Relaxed point defects in Zn2Ga2O5 (R3m)

Each is one defect in a periodic cell, named by the atoms that it adds and removes. Nearby atoms may have rearranged, and its site needn't be the most stable one. Unless it was free, the lattice is the bulk crystal's, which may come from another functional.

One interstitial Cu atom (CuGa18O45Zn18, charge +3), loosely relaxed in r2SCAN:
82
Lattice="-9.5292 0 0 -4.7646 8.2525 0 -1.5882 -0.9169 -11.2117" pbc="T T T"
Zn -12.674 1.837 -11.202
Zn -9.577 1.76 -11.194
Zn -6.361 1.828 -11.201
Zn -14.26 4.608 -11.201
Zn -11.072 4.602 -11.157
Zn -12.795 7.33 -11.196
O -8.048 6.36 -10.903
O -12.663 3.684 -10.6
O -11.154 0.829 -10.491
O -7.946 0.913 -10.547
O -4.745 0.961 -10.492
O -9.505 3.63 -10.546
O -6.293 3.663 -10.495
O -14.389 6.429 -10.493
O -11.148 6.448 -10.55
Ga -8.014 6.38 -9.066
O -6.38 1.823 -8.553
O -11.093 4.596 -8.631
Ga -11.167 0.845 -8.488
Ga -7.965 0.906 -8.547
Ga -4.759 0.948 -8.531
O -9.579 1.789 -8.548
O -3.162 1.858 -8.545
Ga -9.543 3.63 -8.537
Ga -12.676 3.682 -8.529
Ga -6.316 3.664 -8.533
O -4.73 4.591 -8.547
O -7.948 4.65 -8.451
Ga -14.382 6.415 -8.486
Ga -11.166 6.42 -8.537
O -12.773 7.321 -8.546
O -9.486 7.292 -8.451
O -6.549 7.225 -8.414
O -4.754 0.998 -6.57
O -9.592 3.607 -6.572
O -6.266 3.633 -6.57
O -11.207 6.381 -6.571
O -11.161 0.832 -6.5
O -7.941 0.915 -6.546
O -12.662 3.688 -6.536
O -14.386 6.419 -6.497
Zn -7.919 4.385 -6.085
Zn -9.697 7.442 -6.087
Zn -9.562 1.772 -5.899
Zn -6.372 1.821 -5.85
Zn -3.161 1.868 -5.852
Zn -12.772 7.334 -5.898
Zn -11.103 4.582 -5.821
Zn -4.718 4.577 -5.85
Zn -6.415 7.296 -5.757
O -8.126 6.312 -5.728
Cu -8.778 5.937 -4.058
O -7.952 4.304 -4.002
O -9.787 7.466 -4.003
O -9.52 1.811 -3.929
O -6.335 1.849 -3.878
O -3.146 1.88 -3.884
O -4.706 4.593 -3.881
O -12.724 7.364 -3.927
O -10.977 4.664 -3.831
O -6.32 7.357 -3.738
Ga -1.536 1.011 -2.98
Ga -4.657 6.428 -2.98
Ga -11.232 6.53 -2.95
Ga -7.927 0.933 -2.944
Ga -4.774 1 -2.943
Ga -9.494 3.518 -2.95
Ga -6.289 3.63 -2.944
Ga -3.145 3.691 -2.912
Ga -7.459 6.704 -2.271
O -9.175 5.708 -2.135
O -9.481 0.039 -2.024
O -6.36 0.019 -1.967
O -7.933 2.75 -1.964
O -11.065 2.787 -1.979
O -4.738 2.775 -1.965
O -12.651 5.541 -1.978
O -3.179 0.194 -1.944
O -6.184 5.417 -1.943
Zn -9.501 0.014 -0.126
Zn -3.347 0.153 -0.005
Zn -6.293 5.282 -0.005

One interstitial Cu atom (CuGa18O45Zn18, charge -1), loosely relaxed in r2SCAN:
82
Lattice="-9.5292 0 0 -4.7646 8.2525 0 -1.5882 -0.9169 -11.2117" pbc="T T T"
Zn -4.882 -0.752 -11.024
Zn -7.847 4.402 -11.001
O -7.976 6.406 -10.578
O -11.116 0.905 -10.533
O -7.912 0.938 -10.532
O -4.733 1.053 -10.463
O -9.549 3.63 -10.516
O -6.207 3.625 -10.456
O -12.634 3.711 -10.539
O -14.311 6.427 -10.535
O -11.167 6.424 -10.52
Ga -12.657 3.699 -8.562
O -7.909 4.566 -8.596
O -6.386 7.322 -8.552
O -9.538 7.373 -8.589
Ga -11.116 0.907 -8.543
Ga -7.935 0.925 -8.532
Ga -4.739 0.973 -8.486
O -9.528 1.818 -8.53
O -6.356 1.834 -8.475
O -3.141 1.869 -8.515
Ga -9.521 3.649 -8.523
Ga -6.289 3.665 -8.481
O -11.071 4.615 -8.514
O -4.716 4.606 -8.51
Ga -14.308 6.432 -8.543
Ga -11.139 6.439 -8.527
Ga -7.967 6.409 -8.533
O -12.727 7.351 -8.535
O -12.673 3.686 -6.551
O -9.508 3.65 -6.551
O -11.131 6.447 -6.553
O -7.975 6.4 -6.552
O -11.113 0.897 -6.545
O -7.933 0.922 -6.523
O -4.738 0.944 -6.527
O -6.315 3.679 -6.526
O -14.313 6.436 -6.544
Zn -11.091 4.6 -5.873
Zn -7.922 4.552 -5.888
Zn -4.716 4.603 -5.851
Zn -9.553 7.364 -5.893
Zn -9.533 1.814 -5.843
Zn -6.348 1.836 -5.83
Zn -3.139 1.865 -5.848
Zn -12.728 7.344 -5.84
Zn -6.37 7.328 -5.849
O -9.544 1.816 -3.887
O -6.358 1.832 -3.877
O -3.178 1.848 -3.904
O -7.932 4.513 -3.923
O -11.131 4.575 -3.927
O -4.752 4.574 -3.906
O -12.73 7.326 -3.886
O -6.422 7.293 -3.878
O -9.594 7.378 -3.928
Ga -8.15 6.307 -3.292
Ga -3.174 3.667 -2.953
Ga -7.954 0.909 -2.934
Ga -4.786 0.952 -2.917
Ga -1.611 0.962 -2.949
Ga -9.567 3.627 -2.936
Ga -6.331 3.638 -2.91
Ga -11.175 6.407 -2.936
Ga -4.738 6.37 -2.945
O -9.572 -0.023 -1.996
O -6.376 -0.005 -1.983
O -7.959 2.74 -1.984
O -4.76 2.75 -1.989
O -11.117 2.774 -1.983
O -12.681 5.488 -1.984
O -9.601 5.465 -2.046
O -3.199 0.28 -1.852
O -6.089 5.327 -1.825
Cu -7.114 6.88 -1.378
Zn -9.461 5.541 -0.085
Zn -9.534 0.001 -0.033
Zn -6.382 0.021 -0.031
Zn -7.938 2.724 -0.032
Zn -11.078 2.796 -0.03
Zn -4.747 2.763 -0.049
Zn -12.646 5.515 -0.034

One interstitial Cu atom (CuGa18O45Zn18, atomic moments summing to 0.7 μB), relaxed in r2SCAN:
82
Lattice="-9.5292 0 0 -4.7646 8.2525 0 -1.5882 -0.9169 -11.2117" pbc="T T T"
Zn -4.874 -0.755 -11.006
Zn -7.849 4.409 -10.994
O -7.975 6.403 -10.581
O -11.116 0.905 -10.538
O -7.914 0.936 -10.537
O -4.733 1.052 -10.463
O -9.548 3.633 -10.524
O -6.211 3.625 -10.459
O -12.635 3.709 -10.541
O -14.309 6.426 -10.539
O -11.162 6.421 -10.526
Ga -12.659 3.697 -8.56
O -7.911 4.567 -8.592
O -6.385 7.322 -8.555
O -9.537 7.37 -8.586
Ga -11.116 0.907 -8.544
Ga -7.935 0.923 -8.534
Ga -4.741 0.973 -8.483
O -9.528 1.818 -8.535
O -6.358 1.833 -8.477
O -3.141 1.867 -8.513
Ga -9.523 3.649 -8.525
Ga -6.29 3.664 -8.481
O -11.074 4.613 -8.517
O -4.718 4.606 -8.51
Ga -14.308 6.431 -8.544
Ga -11.138 6.437 -8.528
Ga -7.965 6.409 -8.528
O -12.725 7.35 -8.538
O -9.508 3.649 -6.551
O -11.129 6.443 -6.551
O -11.114 0.896 -6.542
O -7.934 0.92 -6.523
O -4.739 0.942 -6.523
O -12.675 3.684 -6.545
O -6.315 3.676 -6.523
O -14.313 6.434 -6.541
O -7.974 6.4 -6.543
Zn -3.14 1.863 -5.85
Zn -7.923 4.549 -5.895
Zn -11.091 4.597 -5.878
Zn -4.718 4.601 -5.853
Zn -6.367 7.329 -5.853
Zn -9.555 7.365 -5.898
Zn -9.533 1.814 -5.85
Zn -6.349 1.833 -5.834
Zn -12.727 7.341 -5.849
O -9.545 1.817 -3.888
O -6.358 1.833 -3.876
O -3.181 1.842 -3.898
O -7.929 4.52 -3.924
O -11.128 4.577 -3.925
O -4.756 4.577 -3.9
O -12.73 7.327 -3.889
O -6.432 7.291 -3.88
O -9.587 7.378 -3.927
Ga -8.149 6.305 -3.303
Ga -3.174 3.669 -2.951
Ga -7.954 0.91 -2.938
Ga -4.786 0.955 -2.914
Ga -1.61 0.967 -2.945
Ga -9.568 3.628 -2.937
Ga -6.33 3.638 -2.912
Ga -11.175 6.408 -2.936
Ga -4.732 6.376 -2.943
O -9.59 5.473 -2.051
O -9.571 -0.019 -1.997
O -6.371 -0.004 -1.986
O -7.958 2.746 -1.988
O -11.116 2.777 -1.98
O -4.762 2.753 -1.985
O -12.681 5.49 -1.983
O -3.197 0.277 -1.84
O -6.098 5.341 -1.827
Cu -7.111 6.888 -1.402
Zn -9.467 5.537 -0.081
Zn -6.38 0.018 -0.027
Zn -0.005 0 -0.025
Zn -7.939 2.725 -0.03
Zn -11.079 2.794 -0.022
Zn -4.747 2.76 -0.039
Zn -12.647 5.513 -0.026

One interstitial Cu atom (CuGa18O45Zn18, charge +2, atomic moments summing to 0.9 μB), loosely relaxed in r2SCAN:
82
Lattice="-9.5292 0 0 -4.7646 8.2525 0 -1.5882 -0.9169 -11.2117" pbc="T T T"
Zn -7.952 -0.911 -11.177
Zn -9.532 1.838 -11.182
Zn -6.344 1.824 -11.179
Zn -3.168 1.822 -11.179
Zn -7.839 4.464 -11.178
Zn -14.284 4.586 -11.192
Zn -11.203 4.565 -10.998
O -7.948 6.417 -10.755
O -11.114 0.883 -10.49
O -7.94 0.928 -10.524
O -4.756 0.913 -10.46
O -12.768 3.622 -10.46
O -9.494 3.705 -10.51
O -14.326 6.424 -10.491
O -11.096 6.453 -10.478
O -6.309 3.647 -10.443
Ga -7.944 6.427 -8.927
O -11.132 4.582 -8.57
Ga -11.114 0.915 -8.513
Ga -7.946 0.928 -8.52
Ga -4.759 0.914 -8.483
O -6.354 1.829 -8.5
O -3.172 1.821 -8.5
O -9.529 1.857 -8.546
Ga -9.525 3.693 -8.492
Ga -6.34 3.669 -8.475
O -4.76 4.591 -8.479
Ga -14.302 6.418 -8.511
Ga -11.125 6.422 -8.488
O -12.715 7.349 -8.536
Ga -12.719 3.651 -8.444
O -7.93 4.681 -8.399
O -9.455 7.286 -8.375
O -6.437 7.291 -8.379
O -7.948 0.919 -6.512
O -11.101 0.969 -6.53
O -4.765 0.963 -6.507
O -6.32 3.644 -6.501
O -12.69 3.651 -6.478
O -9.577 3.663 -6.526
O -14.244 6.389 -6.526
O -11.183 6.371 -6.527
Zn -9.673 7.391 -5.981
Zn -6.238 7.394 -6
Zn -7.946 4.459 -5.945
O -7.953 6.425 -5.926
Zn -9.517 1.841 -5.816
Zn -6.368 1.822 -5.808
Zn -3.165 1.824 -5.796
Zn -11.132 4.571 -5.763
Zn -4.743 4.572 -5.813
Zn -12.715 7.352 -5.811
Ga -7.947 6.473 -4.057
O -9.524 1.86 -3.857
O -7.959 4.558 -3.862
O -4.765 4.569 -3.851
O -12.696 7.33 -3.854
O -9.629 7.369 -3.915
O -6.273 7.379 -3.931
O -6.359 1.844 -3.842
O -3.173 1.79 -3.829
O -11.099 4.581 -3.812
Ga -7.939 0.934 -2.915
Ga -4.797 0.918 -2.896
Ga -1.564 0.927 -2.927
Ga -9.555 3.65 -2.881
Ga -6.33 3.651 -2.9
Ga -3.179 3.661 -2.873
Ga -11.161 6.428 -2.865
Ga -4.723 6.416 -2.919
O -9.524 0.019 -2.006
O -6.366 0.014 -1.94
O -3.203 -0.025 -1.941
O -11.126 2.729 -1.931
O -4.754 2.745 -1.936
O -7.952 2.798 -1.944
O -12.722 5.505 -1.939
O -6.213 5.491 -1.906
O -9.698 5.52 -1.798
Cu -7.964 6.256 -1.717
Zn -9.457 0.038 -0.087
Zn -3.252 0.099 -0.009

One interstitial Fe atom (FeGa18O45Zn18, charge +2, atomic moments summing to 3.9 μB), loosely relaxed in r2SCAN:
82
Lattice="-9.5292 0 0 -4.7646 8.2525 0 -1.5882 -0.9169 -11.2117" pbc="T T T"
Zn -11.138 4.549 -11.203
Zn -7.932 4.566 -11.173
Zn -10.936 -0.87 -10.991
Zn -4.931 -0.889 -10.987
O -7.929 6.519 -10.964
O -7.94 0.892 -10.535
O -11.099 0.975 -10.522
O -4.772 0.963 -10.532
O -12.72 3.624 -10.534
O -9.521 3.662 -10.542
O -6.345 3.671 -10.537
O -14.208 6.35 -10.463
O -11.212 6.356 -10.478
Ga -12.711 3.646 -8.559
Ga -9.511 3.689 -8.563
Ga -6.369 3.684 -8.553
O -7.937 4.702 -8.645
O -9.474 7.287 -8.644
O -6.405 7.301 -8.624
Ga -11.113 0.919 -8.531
Ga -7.939 0.912 -8.545
Ga -4.776 0.91 -8.546
O -9.523 1.843 -8.503
O -6.36 1.844 -8.538
O -3.18 1.809 -8.49
O -11.122 4.554 -8.527
O -4.767 4.564 -8.482
Ga -14.29 6.396 -8.489
Ga -11.129 6.388 -8.513
O -12.711 7.335 -8.462
Ga -7.939 6.443 -8.123
O -4.789 0.865 -6.565
O -9.488 3.704 -6.571
O -6.392 3.676 -6.554
O -11.082 6.4 -6.556
O -11.113 0.887 -6.52
O -7.924 0.908 -6.533
O -12.701 3.657 -6.533
O -14.333 6.417 -6.508
O -7.932 6.436 -6.287
Zn -9.497 1.855 -5.952
Zn -6.352 1.836 -5.88
Zn -3.211 1.821 -5.938
Zn -11.111 4.559 -5.882
Zn -4.769 4.551 -5.9
Zn -12.689 7.321 -5.909
Zn -7.937 4.514 -5.772
Zn -9.613 7.362 -5.769
Zn -6.284 7.375 -5.732
O -6.35 1.811 -3.901
O -3.247 1.835 -3.929
O -9.482 1.853 -3.939
O -11.117 4.571 -3.921
O -4.78 4.554 -3.911
O -12.686 7.299 -3.938
O -9.563 7.303 -3.86
O -7.942 4.547 -3.844
O -6.343 7.359 -3.779
Ga -1.597 1.257 -3.238
Ga -8.09 6.307 -2.982
Ga -4.628 6.313 -3.041
Ga -7.898 0.892 -2.941
Ga -4.822 0.893 -2.905
Ga -6.351 3.623 -2.929
Ga -9.526 3.683 -2.913
Ga -3.201 3.689 -2.949
Ga -11.135 6.388 -2.936
O -6.372 -0.021 -1.991
O -7.942 2.728 -1.99
O -4.773 2.744 -1.986
O -11.13 2.812 -2.024
O -9.576 5.449 -1.967
O -12.693 5.457 -1.997
O -6.357 5.552 -1.989
O -9.251 -0.153 -1.867
O -8.198 8.099 -1.856
Fe -6.336 7.773 -1.653
Zn -1.584 2.727 -0.043
Zn -7.91 2.756 -0.031
Zn -4.782 2.762 -0.013
Zn -12.692 5.478 -0.02
Zn -11.126 8.241 -0.038

One interstitial Fe atom (FeGa18O45Zn18, charge +4, atomic moments summing to 3.9 μB), loosely relaxed in r2SCAN:
82
Lattice="-9.5292 0 0 -4.7646 8.2525 0 -1.5882 -0.9169 -11.2117" pbc="T T T"
Zn -12.681 1.84 -11.201
Zn -9.547 1.811 -11.183
Zn -14.297 4.623 -11.187
Zn -6.406 1.827 -11.123
O -7.982 6.406 -10.779
O -11.11 6.432 -10.737
O -4.762 0.902 -10.563
O -12.686 3.698 -10.563
O -6.393 3.711 -10.575
O -11.125 0.864 -10.522
O -7.981 0.869 -10.488
O -9.534 3.675 -10.497
O -14.311 6.469 -10.474
Ga -7.985 6.414 -8.953
Ga -11.102 6.42 -8.911
Ga -4.77 0.98 -8.632
O -6.396 1.848 -8.633
O -3.154 1.849 -8.619
Ga -12.725 3.687 -8.61
Ga -9.54 3.651 -8.556
Ga -6.359 3.69 -8.611
O -4.778 4.61 -8.616
Ga -11.14 0.872 -8.519
Ga -7.949 0.876 -8.491
O -9.548 1.803 -8.497
Ga -14.313 6.432 -8.478
O -11.119 4.662 -8.41
O -7.962 4.667 -8.406
O -12.616 7.258 -8.356
O -9.536 7.307 -8.416
O -6.483 7.255 -8.373
O -4.774 1.163 -6.656
O -12.847 3.622 -6.617
O -6.237 3.622 -6.615
O -11.166 0.871 -6.507
O -7.913 0.876 -6.497
O -9.541 3.594 -6.526
O -14.313 6.419 -6.489
Zn -9.553 7.672 -6.216
Zn -11.26 4.363 -6.1
Zn -7.824 4.375 -6.109
O -10.918 6.314 -6.026
O -8.183 6.322 -6.001
Zn -9.545 1.739 -5.836
Zn -6.388 1.86 -5.819
Zn -3.155 1.86 -5.819
Zn -4.775 4.597 -5.796
Zn -12.692 7.29 -5.824
Zn -6.404 7.292 -5.829
Fe -9.556 5.672 -4.899
O -10.865 4.689 -4.021
O -8.232 4.687 -4.035
O -9.533 1.843 -3.868
O -6.352 1.879 -3.867
O -3.194 1.898 -3.871
O -12.709 7.328 -3.856
O -6.352 7.327 -3.864
O -9.564 7.351 -3.896
O -4.754 4.551 -3.838
Ga -7.969 0.928 -2.963
Ga -1.578 0.937 -2.983
Ga -4.763 6.429 -2.986
Ga -4.781 0.957 -2.938
Ga -9.534 3.623 -2.848
Ga -6.272 3.6 -2.829
Ga -3.264 3.621 -2.805
Ga -11.19 6.502 -2.798
Ga -7.896 6.492 -2.85
O -3.192 0.052 -2.072
O -6.424 5.433 -2.062
O -9.536 0.004 -2.019
O -6.372 0.053 -1.996
O -11.141 2.826 -1.992
O -7.93 2.828 -1.98
O -12.672 5.468 -1.983
O -9.528 5.555 -1.99
O -4.775 2.721 -1.897
Zn -3.198 0.089 -0.174
Zn -9.48 0.016 -0.1
Zn -6.43 0.029 -0.059
Zn -9.515 5.44 -0.078
Zn -6.388 5.421 -0.122

One interstitial Fe atom (FeGa18O45Zn18), loosely relaxed in r2SCAN:
82
Lattice="-9.5292 0 0 -4.7646 8.2525 0 -1.5882 -0.9169 -11.2117" pbc="T T T"
Zn -11.131 4.587 -11.207
Zn -7.938 4.599 -11.18
Zn -4.887 -0.85 -11.116
Zn -10.979 -0.846 -11.134
O -7.935 6.531 -11.123
O -7.94 0.908 -10.51
O -11.097 0.98 -10.499
O -4.783 0.98 -10.501
O -12.718 3.661 -10.514
O -9.53 3.682 -10.505
O -6.344 3.683 -10.505
O -14.233 6.391 -10.453
O -11.184 6.398 -10.467
Ga -12.708 3.673 -8.552
O -7.934 4.728 -8.628
O -9.448 7.308 -8.637
O -6.426 7.316 -8.628
Ga -11.114 0.923 -8.528
Ga -7.94 0.928 -8.522
Ga -4.769 0.925 -8.537
O -3.175 1.834 -8.484
O -9.525 1.857 -8.483
O -6.36 1.858 -8.501
Ga -9.504 3.706 -8.547
Ga -6.371 3.699 -8.543
O -11.115 4.582 -8.506
O -4.77 4.59 -8.473
Ga -14.308 6.43 -8.505
Ga -11.111 6.425 -8.536
O -12.712 7.353 -8.451
Ga -7.933 6.463 -8.088
O -9.484 3.707 -6.566
O -11.074 6.432 -6.582
O -11.117 0.898 -6.519
O -7.933 0.929 -6.507
O -4.773 0.899 -6.547
O -12.7 3.68 -6.537
O -6.382 3.685 -6.542
O -14.346 6.446 -6.528
O -7.919 6.447 -6.268
Zn -9.517 1.862 -5.882
Zn -3.192 1.85 -5.878
Zn -11.102 4.596 -5.886
Zn -4.766 4.593 -5.879
Zn -12.692 7.325 -5.897
Zn -6.352 1.848 -5.829
Zn -7.931 4.53 -5.751
Zn -9.603 7.38 -5.763
Zn -6.271 7.413 -5.649
O -11.113 4.596 -3.95
O -12.671 7.259 -3.958
O -6.357 1.783 -3.867
O -9.514 1.906 -3.901
O -3.217 1.892 -3.897
O -4.755 4.523 -3.913
O -9.578 7.265 -3.878
O -7.962 4.515 -3.839
O -6.342 7.091 -3.779
Ga -1.599 1.359 -2.97
Ga -3.221 3.717 -2.958
Ga -4.67 6.279 -2.96
Ga -11.135 6.377 -2.967
Ga -7.937 0.824 -2.897
Ga -4.796 0.835 -2.866
Ga -6.358 3.56 -2.86
Ga -9.512 3.71 -2.915
Ga -8.039 6.284 -2.908
O -6.375 -0.056 -1.973
O -4.752 2.684 -1.954
O -11.137 3.017 -1.964
O -12.681 5.437 -1.978
O -9.574 5.436 -1.951
O -7.973 2.666 -1.949
O -6.346 5.265 -1.919
Fe -6.355 7.755 -1.851
O -13.904 7.936 -1.86
O -8.338 7.967 -1.835
Zn -6.362 -0.002 -0.034
Zn -1.587 2.737 -0.02
Zn -7.913 2.783 -0.01
Zn -4.785 2.783 -0.008
Zn -12.706 5.513 -0.015

One interstitial Fe atom (FeGa18O45Zn18, charge +1, atomic moments summing to 3 μB), loosely relaxed in r2SCAN:
82
Lattice="-9.5292 0 0 -4.7646 8.2525 0 -1.5882 -0.9169 -11.2117" pbc="T T T"
Zn -7.935 4.532 -11.203
Zn -10.969 -0.889 -11.01
Zn -4.891 -0.892 -10.993
O -7.931 6.455 -10.952
O -7.943 0.897 -10.534
O -11.104 0.962 -10.506
O -4.775 0.968 -10.515
O -12.712 3.627 -10.537
O -9.534 3.646 -10.531
O -6.336 3.657 -10.528
O -14.212 6.356 -10.468
O -11.199 6.368 -10.478
Ga -12.707 3.651 -8.567
Ga -9.516 3.68 -8.567
Ga -6.369 3.682 -8.555
O -7.94 4.68 -8.633
O -9.477 7.301 -8.644
O -6.403 7.299 -8.627
Ga -11.116 0.909 -8.522
Ga -7.941 0.914 -8.543
Ga -4.774 0.919 -8.539
O -9.529 1.834 -8.492
O -6.364 1.842 -8.52
O -3.176 1.816 -8.481
O -11.12 4.565 -8.524
O -4.766 4.565 -8.494
Ga -14.291 6.399 -8.498
Ga -11.125 6.402 -8.518
O -12.711 7.34 -8.473
Ga -7.941 6.435 -8.174
O -4.786 0.882 -6.557
O -9.498 3.695 -6.579
O -6.38 3.672 -6.556
O -11.087 6.419 -6.564
O -11.118 0.875 -6.514
O -7.929 0.908 -6.528
O -12.696 3.663 -6.546
O -14.33 6.417 -6.529
O -7.942 6.432 -6.336
Zn -6.359 1.838 -5.861
Zn -3.204 1.829 -5.922
Zn -9.509 1.85 -5.94
Zn -11.107 4.575 -5.889
Zn -4.763 4.559 -5.895
Zn -12.699 7.318 -5.892
Zn -7.938 4.524 -5.795
Zn -9.599 7.364 -5.771
Zn -6.296 7.358 -5.709
O -6.351 1.799 -3.886
O -9.496 1.905 -3.943
O -3.227 1.895 -3.932
O -7.957 4.527 -3.872
O -4.755 4.53 -3.925
O -11.109 4.628 -3.944
O -12.702 7.305 -3.932
O -9.542 7.312 -3.866
O -6.355 7.115 -3.812
Ga -1.593 1.394 -3.137
Ga -3.217 3.745 -2.958
Ga -8 6.294 -2.968
Ga -4.708 6.294 -3.004
Ga -11.129 6.406 -2.959
Ga -7.922 0.866 -2.931
Ga -4.798 0.877 -2.896
Ga -6.353 3.593 -2.899
Ga -9.504 3.739 -2.925
O -6.371 -0.031 -1.989
O -7.966 2.689 -1.985
O -4.754 2.706 -1.981
O -11.129 2.987 -2.01
O -6.353 5.339 -1.966
O -12.705 5.483 -1.996
O -9.541 5.479 -1.971
O -14.018 8.053 -1.864
O -8.212 8.08 -1.84
Fe -6.351 7.97 -1.679
Zn -1.583 2.712 -0.054
Zn -7.926 2.744 -0.04
Zn -4.781 2.757 -0.025
Zn -12.693 5.478 -0.027
Zn -9.542 5.477 -0.002
Zn -11.123 8.242 -0.041

One interstitial Fe atom (FeGa18O45Zn18, charge +3, atomic moments summing to 4.8 μB), loosely relaxed in r2SCAN:
82
Lattice="-9.5292 0 0 -4.7646 8.2525 0 -1.5882 -0.9169 -11.2117" pbc="T T T"
Zn -11.146 4.555 -11.202
Zn -10.924 -0.825 -10.987
Zn -4.939 -0.848 -10.993
Zn -7.944 4.459 -11.042
O -7.926 6.459 -10.867
O -7.947 0.897 -10.542
O -11.118 0.988 -10.51
O -4.763 0.973 -10.53
O -12.724 3.632 -10.548
O -9.566 3.632 -10.532
O -6.316 3.643 -10.532
O -14.228 6.36 -10.491
O -11.193 6.37 -10.505
Ga -12.712 3.658 -8.564
O -7.943 4.679 -8.648
O -9.47 7.288 -8.643
O -6.409 7.303 -8.617
Ga -11.121 0.924 -8.514
Ga -7.939 0.91 -8.548
Ga -4.768 0.913 -8.539
O -9.526 1.834 -8.498
O -6.358 1.836 -8.535
O -3.181 1.826 -8.485
Ga -9.531 3.676 -8.538
Ga -6.359 3.674 -8.537
O -11.126 4.568 -8.535
O -4.768 4.576 -8.495
Ga -14.294 6.403 -8.491
Ga -11.123 6.395 -8.51
O -12.71 7.33 -8.484
Ga -7.94 6.43 -8.126
O -4.781 0.865 -6.564
O -9.501 3.709 -6.56
O -6.389 3.675 -6.554
O -11.116 0.89 -6.512
O -7.924 0.906 -6.539
O -12.701 3.675 -6.531
O -14.325 6.421 -6.5
O -11.082 6.404 -6.542
O -7.933 6.427 -6.283
Zn -3.211 1.837 -5.956
Zn -9.498 1.853 -5.963
Zn -6.349 1.828 -5.905
Zn -11.119 4.566 -5.86
Zn -4.77 4.553 -5.908
Zn -12.684 7.329 -5.914
Zn -7.938 4.508 -5.782
Zn -9.607 7.366 -5.776
Zn -6.289 7.374 -5.756
O -9.48 1.846 -3.952
O -6.35 1.812 -3.922
O -3.239 1.828 -3.944
O -11.118 4.572 -3.889
O -4.81 4.56 -3.905
O -12.69 7.333 -3.919
O -7.911 4.561 -3.843
O -9.544 7.34 -3.846
O -6.328 7.422 -3.767
Ga -1.59 1.167 -3.268
Ga -4.598 6.316 -3.117
Ga -7.9 0.919 -2.969
Ga -6.353 3.582 -2.974
Ga -8.107 6.317 -3.044
Ga -4.816 0.925 -2.94
Ga -9.534 3.666 -2.918
Ga -3.188 3.666 -2.945
Ga -11.126 6.398 -2.914
O -6.37 -0.003 -1.999
O -11.124 2.719 -2.04
O -7.937 2.733 -2.006
O -4.777 2.748 -2.003
O -12.709 5.48 -2.009
O -9.555 5.471 -1.975
O -9.427 -0.004 -1.897
O -3.248 -0.021 -1.897
O -6.366 5.593 -1.929
Fe -6.326 7.468 -1.484
Zn -11.117 2.741 -0.052
Zn -7.925 2.738 -0.039
Zn -4.783 2.744 -0.021
Zn -12.694 5.48 -0.023
Zn -11.127 8.245 -0.035

One interstitial Co atom (CoGa18O45Zn18, charge +3), loosely relaxed in r2SCAN:
82
Lattice="-9.5292 0 0 -4.7646 8.2525 0 -1.5882 -0.9169 -11.2117" pbc="T T T"
Zn -12.667 1.82 -11.201
Zn -14.289 4.624 -11.201
Zn -6.382 1.81 -11.108
O -7.952 6.409 -10.66
O -4.742 0.868 -10.569
O -12.683 3.683 -10.563
O -9.521 3.682 -10.59
O -6.384 3.704 -10.569
O -11.064 0.903 -10.489
O -8.004 0.883 -10.477
O -11.094 6.424 -10.533
O -14.286 6.469 -10.49
Ga -7.955 6.411 -8.795
O -6.369 1.826 -8.663
Ga -9.523 3.699 -8.713
Ga -4.753 0.942 -8.611
O -3.151 1.826 -8.629
Ga -12.729 3.659 -8.613
Ga -6.327 3.666 -8.61
O -4.763 4.617 -8.626
Ga -11.084 6.408 -8.624
Ga -11.104 0.916 -8.485
Ga -7.953 0.916 -8.478
Ga -14.293 6.436 -8.484
O -9.527 1.917 -8.367
O -11.104 4.58 -8.403
O -7.95 4.612 -8.404
O -12.646 7.307 -8.37
O -9.497 7.323 -8.396
O -6.423 7.299 -8.395
O -4.772 1.114 -6.638
O -6.187 3.569 -6.639
O -3.35 3.573 -6.634
O -11.123 0.914 -6.492
O -7.933 0.926 -6.488
O -14.301 6.416 -6.488
O -10.973 6.336 -6.273
O -9.536 3.841 -6.218
O -8.101 6.328 -6.181
Zn -11.399 4.421 -6.003
Zn -7.677 4.429 -6.048
Zn -9.521 7.653 -6.024
Zn -6.369 1.827 -5.807
Zn -3.16 1.823 -5.813
Zn -9.533 1.877 -5.836
Zn -4.769 4.605 -5.811
Zn -12.674 7.315 -5.837
Zn -6.399 7.309 -5.837
Co -9.54 5.498 -5.084
O -10.943 4.692 -3.992
O -8.166 4.696 -4.005
O -9.55 7.113 -4.007
O -9.529 1.834 -3.859
O -6.319 1.85 -3.857
O -3.206 1.864 -3.858
O -4.749 4.538 -3.858
O -12.703 7.336 -3.861
O -6.341 7.34 -3.865
Ga -7.96 0.908 -2.961
Ga -1.573 0.915 -2.972
Ga -4.759 6.433 -2.974
Ga -4.772 0.995 -2.853
Ga -9.541 3.649 -2.897
Ga -11.143 6.426 -2.893
Ga -7.933 6.426 -2.937
Ga -6.274 3.618 -2.849
Ga -3.236 3.634 -2.82
O -3.241 -0.005 -2.061
O -6.39 5.449 -2.067
O -9.529 0.005 -1.983
O -6.302 0.006 -2.002
O -11.139 2.793 -1.987
O -7.911 2.802 -2.017
O -12.69 5.469 -1.987
O -9.533 5.514 -1.972
O -4.77 2.745 -1.882
Zn -9.479 0.03 -0.054
Zn -3.201 0.01 -0.128
Zn -7.935 2.728 -0.056
Zn -9.545 5.515 -0.066
Zn -6.344 5.475 -0.136
Zn -6.359 0.004 -0.029
